Relaxed structures from a DFT study of a free-standing (110) film of 8 cation layers cut from monoclinic (P21/c) HfO2; with 3 NH3 taken up on each face per 38 Å² cell

They can include metastable forms, forms that only their symmetry keeps from distorting, and reference structures, such as a clean host or a free molecule. Many lattices were held, and may come from another functional. Learned potentials proposed many of the starting structures, and made any amorphous part.

A film (18 H, 16 Hf, 6 N and 32 O atoms), relaxed in r2SCAN+rVV10:
72
Lattice="5.2489 0 0 -0.8223 7.2154 0 0 0 33.7" pbc="T T F"
H 2.407 2.24 6.999
N 1.801 2.034 7.786
H 1.112 2.781 7.848
H 4.102 0.204 8.037
H 3.836 3.74 8.114
H 0.463 0.532 8.167
H 4.287 6.193 8.467
N 4.115 7.203 8.574
H 2.341 2.084 8.658
O 4.41 4.247 8.693
H 1.906 5.695 9.695
H 1.272 7.189 9.702
N 1.833 6.542 10.252
O 3.274 2.082 10.373
O 0.571 1.995 10.478
Hf 4.627 3.691 10.651
Hf 4.543 0.42 10.821
O 4.469 5.737 11.113
O 1.185 4.118 11.636
Hf 1.985 2.233 12.028
Hf 1.012 6.027 12.307
O 3.73 3.391 12.45
O 3.257 0.475 12.537
O 0.65 0.567 12.536
O 2.313 5.56 13.927
O -0.299 5.484 13.975
O 1.847 2.722 14.057
Hf 4.546 0.045 14.203
Hf 3.632 3.845 14.412
O 4.468 2.005 14.759
O 1.078 0.321 15.345
Hf 1.091 5.705 15.708
Hf 1.02 2.294 15.876
O 2.887 6.832 16.017
O -0.21 4.066 16.11
O 2.411 4 16.187
O 2.324 1.827 17.514
O 4.945 1.762 17.591
O 1.026 6.211 17.684
Hf 3.715 3.533 17.824
Hf 3.644 0.122 17.993
O 3.657 5.506 18.356
O 0.266 3.822 18.942
Hf 1.103 1.982 19.289
Hf 0.189 5.783 19.498
O 2.887 3.106 19.644
O 5.035 0.343 19.726
O 2.423 0.267 19.774
O 4.085 5.26 21.165
O 1.478 5.352 21.164
O 1.005 2.435 21.251
Hf 2.901 7.015 21.394
Hf 2.75 3.595 21.673
O 3.55 1.709 22.065
O 0.265 0.09 22.589
Hf 0.192 5.407 22.88
Hf 0.107 2.136 23.05
O 4.164 3.832 23.223
O 1.461 3.745 23.328
N 2.079 6.5 23.449
H 2.829 0.132 24.006
H 2.64 5.853 23.998
O 0.324 1.582 25.009
H 2.398 3.736 25.042
N -0.205 5.841 25.127
H -0.377 6.851 25.234
H 4.27 5.295 25.533
H 0.9 2.088 25.587
H 0.63 5.625 25.664
H 3.629 3.038 25.85
N 2.937 3.782 25.914
H 2.332 3.573 26.701

A film (18 H, 16 Hf, 6 N and 32 O atoms), relaxed in r2SCAN+rVV10:
72
Lattice="5.2489 0 0 -0.8223 7.2154 0 0 0 33.7" pbc="T T F"
H 2.408 2.256 6.985
N 1.804 2.048 7.772
H 1.113 2.793 7.837
H 4.111 0.211 8.023
H 3.841 3.748 8.101
H 0.472 0.541 8.154
H 4.296 6.2 8.453
H 2.345 2.096 8.644
N 4.124 7.211 8.56
O 4.418 4.254 8.679
H 1.914 5.703 9.68
H 1.281 7.198 9.689
N 1.842 6.55 10.238
O 3.282 2.09 10.359
O 0.58 2.003 10.464
Hf 4.636 3.699 10.637
Hf 4.552 0.428 10.807
O 4.478 5.744 11.098
O 1.194 4.125 11.622
Hf 1.994 2.24 12.014
Hf 1.021 6.034 12.293
O 3.739 3.399 12.436
O 3.266 0.482 12.523
O 0.659 0.574 12.522
O 2.321 5.568 13.913
O 1.856 2.729 14.043
O -0.291 5.492 13.961
Hf 4.555 0.052 14.189
Hf 3.641 3.852 14.398
O 4.478 2.012 14.745
O 1.088 0.328 15.331
Hf 1.1 5.712 15.693
Hf 1.029 2.301 15.863
O 2.896 6.839 16.002
O -0.201 4.073 16.097
O 2.42 4.007 16.174
O 2.333 1.835 17.5
O 4.954 1.77 17.577
O 1.035 6.219 17.669
Hf 3.724 3.541 17.811
Hf 3.654 0.131 17.978
O 3.666 5.513 18.341
O 0.277 3.83 18.928
Hf 1.113 1.991 19.279
Hf 0.2 5.791 19.48
O 2.899 3.11 19.632
O 5.044 0.349 19.71
O 2.433 0.276 19.759
O 4.096 5.26 21.148
O 1.492 5.36 21.144
O 1.016 2.439 21.241
Hf 2.915 7.028 21.377
Hf 2.76 3.598 21.663
O 3.56 1.717 22.066
O 0.278 0.094 22.553
Hf 0.204 5.41 22.848
Hf 0.122 2.143 23.052
O 4.169 3.848 23.228
O 1.471 3.76 23.309
N 2.086 6.506 23.436
H 2.651 5.832 23.945
H 2.864 0.128 24.012
O 0.356 1.557 24.982
H 2.63 3.352 25.062
N -0.219 5.898 25.095
H -0.38 6.922 25.172
H 1.132 1.899 25.477
H 4.247 5.385 25.489
H 0.593 5.669 25.66
H 3.725 2.399 25.824
N 2.779 2.776 25.894
H 2.742 3.369 26.715

A film (18 H, 16 Hf, 6 N and 32 O atoms), relaxed in r2SCAN+rVV10:
72
Lattice="5.2489 0 0 -0.8223 7.2154 0 0 0 33.7" pbc="T T F"
H 2.413 2.226 7.011
N 1.807 2.02 7.798
H 1.117 2.766 7.859
H 4.111 0.19 8.047
H 3.84 3.726 8.125
H 0.471 0.517 8.178
H 4.294 6.178 8.478
N 4.123 7.188 8.585
H 2.346 2.07 8.67
O 4.415 4.233 8.704
H 1.914 5.681 9.705
H 1.279 7.175 9.712
N 1.84 6.528 10.262
O 3.28 2.069 10.384
O 0.577 1.982 10.488
Hf 4.633 3.678 10.662
Hf 4.549 0.407 10.832
O 4.475 5.723 11.123
O 1.191 4.104 11.647
Hf 1.991 2.219 12.039
Hf 1.018 6.013 12.317
O 3.263 0.461 12.547
O 0.657 0.553 12.546
O 3.736 3.377 12.461
O 2.319 5.545 13.936
O -0.294 5.47 13.985
O 1.854 2.707 14.068
Hf 4.552 0.031 14.212
Hf 3.638 3.83 14.423
O 4.475 1.991 14.769
O 1.083 0.306 15.356
Hf 1.096 5.69 15.715
Hf 1.025 2.279 15.888
O 2.891 6.819 16.024
O -0.204 4.051 16.122
O 2.417 3.985 16.198
O 2.329 1.814 17.526
O 4.95 1.749 17.603
O 1.034 6.193 17.69
Hf 3.719 3.518 17.837
Hf 3.651 0.109 17.999
O 3.667 5.496 18.359
O 0.265 3.805 18.964
Hf 1.112 1.972 19.308
Hf 0.194 5.769 19.501
O 5.041 0.33 19.741
O 2.883 3.106 19.654
O 2.429 0.252 19.777
O 1.48 5.338 21.172
O 4.094 5.256 21.168
O 1.035 2.38 21.278
Hf 2.907 7.009 21.396
Hf 2.753 3.585 21.695
O 3.582 1.716 22.058
O 0.18 0.054 22.685
Hf 0.196 5.388 22.873
Hf 0.106 2.126 23.085
O 4.174 3.83 23.225
O 1.461 3.724 23.337
O 2.016 6.519 23.278
H 2.094 7.172 23.978
H 2.458 3.941 25.043
N 0.012 5.807 25.124
N 0.302 1.657 25.164
H -0.021 6.828 25.247
H 4.416 5.373 25.529
H 0.82 5.455 25.628
H 4.901 1.146 25.753
H 0.83 2.273 25.773
H 3.724 3.289 25.796
N 3.006 4.005 25.909
H 2.425 3.718 26.689

A film (18 H, 16 Hf, 6 N and 32 O atoms), relaxed in r2SCAN+rVV10:
72
Lattice="5.2489 0 0 -0.8223 7.2154 0 0 0 33.7" pbc="T T F"
H 2.328 2.108 7.022
N 1.747 1.82 7.802
H 1.028 2.535 7.915
H 3.912 3.544 7.942
H -0.156 4.669 7.954
H 3.938 0.365 8.081
H 0.342 0.447 8.184
N 4.445 4.16 8.547
H 3.955 6.207 8.464
N 4.745 0.012 8.587
H 2.295 1.882 8.667
H 1.839 5.86 9.733
O 3.29 2.095 10.374
O 1.914 6.516 10.431
O 0.578 1.99 10.487
Hf 4.646 3.694 10.626
Hf 4.556 0.432 10.837
O 4.572 5.765 11.026
O 1.171 4.104 11.652
Hf 1.999 2.235 12.016
Hf 1.023 6.026 12.314
O 3.718 3.439 12.433
O 3.272 0.482 12.538
O 0.658 0.564 12.542
O 2.324 5.568 13.932
O -0.288 5.49 13.969
O 1.869 2.714 14.058
Hf 4.558 0.052 14.209
Hf 3.641 3.848 14.403
O 4.487 2.016 14.747
O 1.084 0.325 15.353
Hf 1.101 5.711 15.709
Hf 1.033 2.303 15.875
O 2.893 6.845 16.018
O -0.198 4.072 16.108
O 2.423 4.007 16.185
O 2.334 1.837 17.515
O 4.955 1.772 17.592
O 1.041 6.215 17.683
Hf 3.724 3.542 17.825
Hf 3.655 0.134 17.992
O 3.672 5.52 18.348
O 0.27 3.829 18.953
Hf 1.116 1.996 19.297
Hf 0.198 5.793 19.491
O 2.888 3.13 19.642
O 5.045 0.354 19.731
O 2.433 0.276 19.768
O 4.098 5.28 21.158
O 1.485 5.362 21.163
O 1.039 2.405 21.267
Hf 2.911 7.033 21.387
Hf 2.757 3.608 21.684
O 3.586 1.74 22.048
O 0.185 0.079 22.674
Hf 0.2 5.412 22.863
Hf 0.11 2.15 23.074
O 4.178 3.854 23.214
O 1.466 3.749 23.326
O 2.02 6.544 23.269
H 2.095 7.2 23.967
H 2.46 3.96 25.033
N 0.011 5.831 25.113
N 0.309 1.683 25.153
H -0.022 6.852 25.237
H 4.415 5.396 25.516
H 0.818 5.478 25.619
H 4.908 1.172 25.743
H 0.838 2.298 25.761
H 3.728 3.308 25.784
N 3.009 4.023 25.898
H 2.428 3.734 26.678

A film (18 H, 16 Hf, 6 N and 32 O atoms), relaxed in r2SCAN+rVV10:
72
Lattice="5.2489 0 0 -0.8223 7.2154 0 0 0 33.7" pbc="T T F"
H 2.33 2.099 7.014
N 1.749 1.812 7.794
H 1.031 2.528 7.907
H 3.921 3.54 7.931
H -0.15 4.666 7.951
H 3.935 0.358 8.073
H 0.339 0.442 8.175
N 4.448 4.156 8.539
H 3.955 6.201 8.456
N 4.743 0.006 8.579
H 2.298 1.875 8.66
H 1.84 5.852 9.725
O 3.29 2.088 10.367
O 1.916 6.506 10.424
O 0.578 1.983 10.479
Hf 4.645 3.687 10.619
Hf 4.556 0.425 10.83
O 4.573 5.759 11.017
O 1.168 4.096 11.646
Hf 1.999 2.228 12.009
Hf 1.023 6.019 12.306
O 3.715 3.434 12.425
O 3.272 0.474 12.53
O 0.658 0.556 12.535
O 2.322 5.561 13.926
O -0.29 5.484 13.962
O 1.869 2.705 14.052
Hf 4.556 0.045 14.202
Hf 3.639 3.841 14.396
O 4.488 2.009 14.738
O 1.08 0.317 15.349
Hf 1.099 5.704 15.702
Hf 1.031 2.296 15.869
O 2.888 6.841 16.01
O -0.2 4.065 16.103
O 2.421 4.001 16.178
O 2.331 1.831 17.509
O 4.95 1.767 17.587
O 1.041 6.204 17.679
Hf 3.719 3.536 17.82
Hf 3.652 0.128 17.985
O 3.673 5.516 18.339
O 0.256 3.822 18.957
Hf 1.113 1.991 19.292
Hf 0.194 5.787 19.485
O 2.87 3.143 19.633
O 5.044 0.345 19.729
O 2.434 0.271 19.761
O 4.093 5.278 21.166
O 1.474 5.369 21.165
O 1.04 2.379 21.259
Hf 2.909 7.034 21.383
Hf 2.736 3.607 21.68
O 3.593 1.754 22.014
O 0.172 0.08 22.703
Hf 0.193 5.419 22.867
Hf 0.083 2.164 23.076
O 1.431 3.744 23.297
O 4.143 3.872 23.252
O 2.008 6.562 23.265
H 2.933 0.012 23.951
N 0.124 1.607 25.142
H 2.91 3.943 25.062
N 0.133 5.728 25.164
H 0.244 6.715 25.4
H 4.826 0.811 25.457
H 0.912 5.186 25.577
H 4.514 5.41 25.584
H -0.024 2.327 25.843
H 1.96 2.996 25.927
N 2.449 3.89 25.974
H 3.163 3.776 26.686

A film (18 H, 16 Hf, 6 N and 32 O atoms), relaxed in r2SCAN+rVV10:
72
Lattice="5.2489 0 0 -0.8223 7.2154 0 0 0 33.7" pbc="T T F"
H 1.556 2.049 7.015
N 2.273 1.933 7.725
H 2.76 2.827 7.772
H 4.731 3.503 7.851
H 0.222 0.42 8.105
H 3.823 0.637 8.121
H -0.088 5.012 8.232
H 3.676 6.327 8.301
N 4.606 0.101 8.532
H 1.813 1.879 8.637
N 4.601 4.228 8.552
H 1.817 5.819 9.744
O 0.602 1.961 10.442
O 3.313 2.088 10.398
O 1.915 6.484 10.43
Hf 4.661 3.67 10.619
Hf 4.552 0.414 10.827
O 4.574 5.754 10.991
O 1.152 4.079 11.679
Hf 2.009 2.226 12.014
Hf 1.013 6.015 12.311
O 3.704 3.455 12.435
O 3.271 0.464 12.53
O 0.652 0.556 12.528
O 2.312 5.562 13.933
O -0.298 5.488 13.965
O 1.875 2.69 14.062
Hf 4.55 0.046 14.209
Hf 3.633 3.842 14.403
O 4.489 2.012 14.737
O 1.071 0.316 15.357
Hf 1.093 5.705 15.708
Hf 1.026 2.297 15.874
O 2.881 6.845 16.014
O -0.205 4.066 16.107
O 2.414 4.003 16.184
O 2.326 1.832 17.515
O 4.945 1.768 17.593
O 1.038 6.204 17.685
Hf 3.714 3.538 17.825
Hf 3.648 0.13 17.991
O 3.669 5.519 18.342
O 0.251 3.823 18.963
Hf 1.108 1.993 19.297
Hf 0.19 5.789 19.49
O 2.865 3.145 19.638
O 5.039 0.346 19.734
O 2.429 0.273 19.766
O 4.089 5.279 21.171
O 1.47 5.37 21.169
O 1.037 2.379 21.265
Hf 2.905 7.035 21.388
Hf 2.732 3.608 21.685
O 3.589 1.756 22.019
O 0.167 0.081 22.708
Hf 0.189 5.42 22.872
Hf 0.08 2.165 23.08
O 1.428 3.746 23.301
O 4.139 3.873 23.257
O 2.002 6.566 23.269
H 2.921 0.016 23.955
N 0.141 1.607 25.147
H 2.922 3.952 25.063
N 0.133 5.731 25.167
H 0.241 6.721 25.4
H 4.829 0.823 25.466
H 0.914 5.194 25.579
H 4.516 5.412 25.592
H 0.009 2.332 25.847
H 1.979 3.001 25.93
N 2.463 3.897 25.976
H 3.181 3.784 26.685
